Relaxed structures: Fd-3m La2Hf2O7(110) on R3m GeTe(11-20)

1 cell of La2Hf2O7(110) on 3 of GeTe(11-20), with [1-10] along [1-102]; the film is strained by +0.1% and −4.7% in the plane and +2.1% along its normal. The learned potential PET-MAD placed the film on the substrate, for up to three pairs of terminations. DFT then relaxed up to 6 Å on each side of the interface, with the rest of the substrate held and the rest of the film rigid, and the same atoms of each slab alone.

The strained slab of Fd-3m La2Hf2O7(110) alone (20 Hf, 20 La and 70 O atoms), relaxed in r2SCAN+rVV10:
110
Lattice="4.6005 6.0019 0 -8.358 6.0019 0 0 0 33.6" pbc="T T F"
O -4.23 6.378 6.921
O -2.194 9.063 6.932
La -6.702 5.621 7.117
Hf -4.106 8.385 7.281
O -6.198 8.077 7.509
O -4.434 10.449 7.457
O 0.066 0.763 8.68
La -3.307 5.437 8.937
La -0.977 8.468 8.888
O 1.39 4.489 9.044
O -5.707 4.886 8.969
O -1.195 6.24 9.025
Hf 1.034 2.514 9.138
O -3.215 3.039 9.051
Hf 3.219 5.376 9.11
O -3.585 8.013 9.111
O -0.361 2.955 10.59
O 2.355 6.466 10.623
O -6.202 7.949 10.634
O -4.226 10.489 10.589
Hf -2.401 2.502 10.847
La -0.077 5.503 10.854
La -6.396 5.385 11.097
Hf -4.172 8.45 11.074
O -2.418 4.47 11.345
O -4.13 6.458 11.34
O 0.286 7.979 11.378
O -2.227 8.936 11.366
O -1.688 2.015 12.911
La 0.799 2.493 12.916
O -5.102 4.467 12.933
O 0.973 4.767 12.886
Hf -3.243 5.449 12.932
La 3.151 5.528 12.921
O -7.576 6.194 12.911
Hf -0.952 8.439 12.939
O -4.897 8.969 12.914
O -1.471 6.476 12.951
O -2.429 4.478 14.524
O -4.131 6.461 14.524
O 0.269 8 14.519
O -2.228 8.943 14.517
Hf -2.343 2.469 14.863
La -6.518 5.47 14.861
La -0.04 5.471 14.862
Hf -4.219 8.47 14.861
O -0.351 2.937 15.209
O 2.348 6.461 15.201
O -6.21 8 15.207
O -4.308 10.48 15.197
Hf 0.899 2.469 16.798
O -3.008 2.942 16.799
O 1.372 4.471 16.797
O -5.475 4.749 16.799
La -3.28 5.472 16.799
Hf 3.2 5.468 16.798
O -1.084 6.191 16.799
O -7.933 6.467 16.802
O -3.555 8.002 16.8
La -0.98 8.472 16.799
O -0.349 2.941 18.391
O 2.348 6.461 18.397
O -6.21 8 18.393
O -4.308 10.479 18.398
Hf -2.34 2.468 18.734
La -6.52 5.471 18.736
La -0.039 5.47 18.735
Hf -4.222 8.471 18.737
O -2.429 4.478 19.071
O -4.132 6.461 19.075
O 0.27 8 19.081
O -2.23 8.939 19.083
O -1.676 2 20.673
La 0.899 2.47 20.673
O -5.107 4.471 20.671
O 1.004 4.749 20.673
Hf -3.279 5.468 20.672
La 3.199 5.472 20.673
O -7.563 6.191 20.673
O -1.454 6.467 20.676
Hf -0.98 8.47 20.672
O -4.886 8.944 20.673
O -2.438 4.47 22.239
O 0.272 8 22.221
O -2.24 8.962 22.225
O -4.163 6.455 22.254
La -6.4 5.384 22.527
Hf -4.167 8.443 22.547
Hf -2.383 2.491 22.701
La -0.079 5.502 22.702
O -6.201 7.97 22.945
O -0.359 2.957 22.998
O 2.347 6.459 22.967
O -4.247 10.482 22.984
Hf 1.035 2.515 24.458
O -3.191 3.024 24.53
Hf 3.215 5.366 24.481
O -1.188 6.234 24.531
O -3.568 7.998 24.473
O 1.383 4.492 24.556
O -5.705 4.875 24.625
La -3.277 5.401 24.66
La -0.918 8.444 24.719
O 0.097 0.733 24.881
O -6.183 8.068 26.076
O -4.425 10.433 26.126
Hf -4.091 8.37 26.306
La -6.692 5.598 26.468
O -4.204 6.361 26.666
O -2.176 9.042 26.658
